Relaxed point defects in MgHg2Se3 (Imm2)

Each is one defect in a periodic cell, named by the atoms that it adds and removes. Nearby atoms may have rearranged, and its site needn't be the most stable one. Unless it was free, the lattice is the bulk crystal's, which may come from another functional.

One interstitial O atom (Hg24Mg12OSe36), relaxed in r2SCAN+rVV10 with the lattice free:
73
Lattice="0.0095 0 12.1591 -12.8741 0 6.0695 12.8694 -12.8788 -12.1491" pbc="T T T"
Hg 10.653 -10.823 -9.205
Se 6.403 -12.871 -7.516
Se 10.7 -12.86 -7.482
Mg 12.853 -12.869 -6.092
Mg 8.538 -12.836 -6.107
Se 0.001 -10.821 -4.578
Se 4.334 -10.798 -4.635
Se 8.56 -10.769 -4.582
Se 4.363 -6.433 -4.434
Hg 2.216 -10.778 -3.074
Mg 2.167 -6.433 -3.096
Hg 6.427 -10.694 -2.975
Hg 10.672 -10.73 -2.976
Se -2.25 -8.572 -1.682
Se 2.117 -8.546 -1.631
Se 2.117 -4.319 -1.631
Se 6.351 -8.484 -1.528
Se 2.126 -12.871 -1.424
Se 6.408 -12.873 -1.437
Hg -0.141 -8.871 -0.164
Hg -0.141 -3.995 -0.164
Mg 12.858 -12.876 -0.013
Mg 4.272 -12.847 -0.025
Hg 8.486 -8.558 0.033
Hg -4.286 -8.532 0.049
Hg -4.286 -4.333 0.049
Hg 4.148 -8.443 0.059
Hg 4.148 -4.423 0.059
Se 0.367 -6.433 0.917
Se 8.503 -10.813 1.447
Se 4.285 -10.743 1.447
Se -0.013 -10.824 1.54
Se -4.314 -2.097 1.487
Se -0.013 -2.042 1.54
Se -4.1 -6.433 1.678
Se 4.187 -6.433 1.771
O -0.056 -6.433 2.715
Mg -6.324 -6.433 3.006
Mg 6.418 -6.433 3.041
Hg 2.209 -10.72 3.074
Hg 6.391 -10.715 3.078
Mg 1.881 -6.433 3.119
Hg -6.447 -2.171 3.095
Hg -2.202 -2.135 3.093
Mg -1.934 -6.433 3.159
Se 6.452 -8.51 4.55
Se -6.523 -4.382 4.542
Se -2.197 -8.547 4.585
Se 2.131 -8.539 4.569
Se -2.197 -4.319 4.585
Se 2.131 -4.326 4.569
Se 2.131 -12.873 4.656
Mg -8.602 -0.019 6.045
Hg -0.034 -8.615 6.118
Hg 4.289 -8.54 6.102
Hg -4.388 -4.307 6.102
Hg -0.034 -4.25 6.118
Hg 4.289 -4.326 6.102
Se -8.589 -2.122 7.517
Se -4.371 -2.052 7.517
Se 0.011 -2.045 7.582
Se -4.314 -6.433 7.706
Se 0.022 -6.433 7.673
Hg -2.212 -2.042 9.024
Mg -2.126 -6.433 9.058
Hg -6.483 -2.15 9.147
Hg -10.665 -2.146 9.144
Se -2.241 -4.294 10.477
Se -6.422 -4.356 10.619
Se -2.165 -0.006 10.747
Mg -4.326 -0.029 12.122
Se -8.531 -2.067 13.594
Hg -10.649 -2.088 15.154
